Relaxed structures from a DFT study of these cases:
- tricarbonyl(trimethylenemethane)ruthenium adsorbed on a full inhibitor layer of aniline (bound by aniline → C6H6N* + ½ H2; 2.0 per nm²) on bare W(110)
- the reaction Ru(tmm)(CO)3 → C7H5O3Ru* + H* (by C-H scission; Ru(tmm)(CO)3 = tricarbonyl(trimethylenemethane)ruthenium) at a full inhibitor layer of aniline (bound by aniline → C6H6N* + ½ H2; 2.0 per nm²) on bare W(110)
- tricarbonyl(trimethylenemethane)ruthenium adsorbed on a full inhibitor layer of aniline (bound by aniline → C6H6N* + ½ H2; 2.0 per nm²), less one molecule per cell, on bare W(110)
- the reaction Ru(tmm)(CO)3 → C7H5O3Ru* + H* (by C-H scission; Ru(tmm)(CO)3 = tricarbonyl(trimethylenemethane)ruthenium) at a full inhibitor layer of aniline (bound by aniline → C6H6N* + ½ H2; 2.0 per nm²), less one molecule per cell, on bare W(110)

They can include metastable forms and reference structures, such as a clean host or a free molecule. Learned potentials proposed many of the starting structures, and made any amorphous part.

A slab (C19H18N2O3RuW84), relaxed in r2SCAN+rVV10 with the first 42 atoms held:
127
Lattice="12.9382 0 0 -5.9863 11.47 0 0 0 25" pbc="T T F"
W 3.862 0.273 6
W 11.586 0.819 6
W 6.373 1.365 6
W 1.159 1.912 6
W 8.883 2.458 6
W 3.669 3.004 6
W -1.545 3.55 6
W 6.179 4.096 6
W 0.965 4.643 6
W 8.69 5.189 6
W 3.476 5.735 6
W -1.738 6.281 6
W 5.986 6.827 6
W 0.772 7.374 6
W 8.497 7.92 6
W 3.283 8.466 6
W -1.931 9.012 6
W 5.793 9.558 6
W 0.579 10.104 6
W -4.635 10.651 6
W 3.09 11.197 6
W 0 0 8.235
W 7.724 0.546 8.235
W 2.51 1.092 8.235
W 10.235 1.639 8.235
W 5.021 2.185 8.235
W -0.193 2.731 8.235
W 7.531 3.277 8.235
W 2.317 3.823 8.235
W 10.042 4.37 8.235
W 4.828 4.916 8.235
W -0.386 5.462 8.235
W 7.338 6.008 8.235
W 2.124 6.554 8.235
W -3.09 7.101 8.235
W 4.635 7.647 8.235
W -0.579 8.193 8.235
W 7.145 8.739 8.235
W 1.931 9.285 8.235
W -3.283 9.832 8.235
W 4.441 10.378 8.235
W -0.772 10.924 8.235
W 3.868 0.286 10.5
W 11.581 0.823 10.463
W 6.354 1.334 10.484
W 1.167 1.901 10.471
W 8.864 2.477 10.452
W 3.678 3.018 10.483
W -1.559 3.559 10.479
W 6.164 4.072 10.461
W 0.949 4.641 10.47
W 8.687 5.201 10.452
W 3.471 5.725 10.47
W -1.732 6.279 10.471
W 5.991 6.838 10.478
W 0.796 7.358 10.455
W 8.504 7.935 10.461
W 3.292 8.458 10.474
W -1.92 9.025 10.459
W 5.79 9.571 10.484
W 0.586 10.105 10.49
W -4.656 10.64 10.453
W 3.098 11.202 10.468
W 2.489 1.066 12.584
W 7.472 3.271 12.58
W 7.4 5.97 12.572
W -3.095 7.06 12.65
W -0.532 8.137 12.598
W 1.907 9.327 12.634
W -3.305 9.872 12.627
W 7.707 0.566 12.654
W 10.205 1.632 12.664
W -0.182 2.72 12.713
W 2.332 3.827 12.652
W 10.05 4.363 12.696
W 4.923 4.936 12.682
W -0.422 5.447 12.714
W 2.141 6.557 12.734
W 4.658 7.664 12.668
W 7.184 8.685 12.747
W 4.491 10.371 12.666
W 6.952 11.459 12.724
W 4.992 2.085 12.829
W -0.838 10.859 12.864
H 7.523 1.966 13.935
C 1.051 10.71 14.206
N 3.444 2.817 14.29
C -1.061 7.017 14.327
C -4.053 8.733 14.264
N 10.03 3.086 14.409
C 3.512 4.233 14.56
H 1.606 9.773 14.588
C 11.026 2.126 14.678
C 5.547 11.146 14.732
C 5.146 0.667 14.809
C 10.534 0.751 14.77
C 4.794 4.837 14.848
C 2.268 4.991 14.751
O -0.715 5.892 14.827
C 4.854 6.28 14.786
C 3.622 7.059 14.795
O 7.71 8.501 14.789
Ru -2.118 8.635 14.797
C 0.386 1.385 14.902
C -0.521 2.512 14.886
H 9.176 2.907 14.93
C 2.34 6.411 14.949
C 12.923 0.016 14.951
H 5.781 1.554 14.984
C -0.106 10.889 15.037
H 3.117 2.269 15.085
H 1.387 4.494 15.14
H 5.267 10.166 15.124
H 5.748 6.746 15.19
H 3.678 8.07 15.183
H 9.61 0.583 15.315
H 1.391 1.577 15.26
H 4.229 0.697 15.391
H 5.548 4.281 15.388
H -5.326 10.752 15.367
H -0.324 3.379 15.51
H 1.543 6.9 15.495
C -0.623 9.884 15.949
H 0.129 9.173 16.286
C -2.623 7.965 16.485
H -1.173 10.305 16.788
O -2.946 7.527 17.498
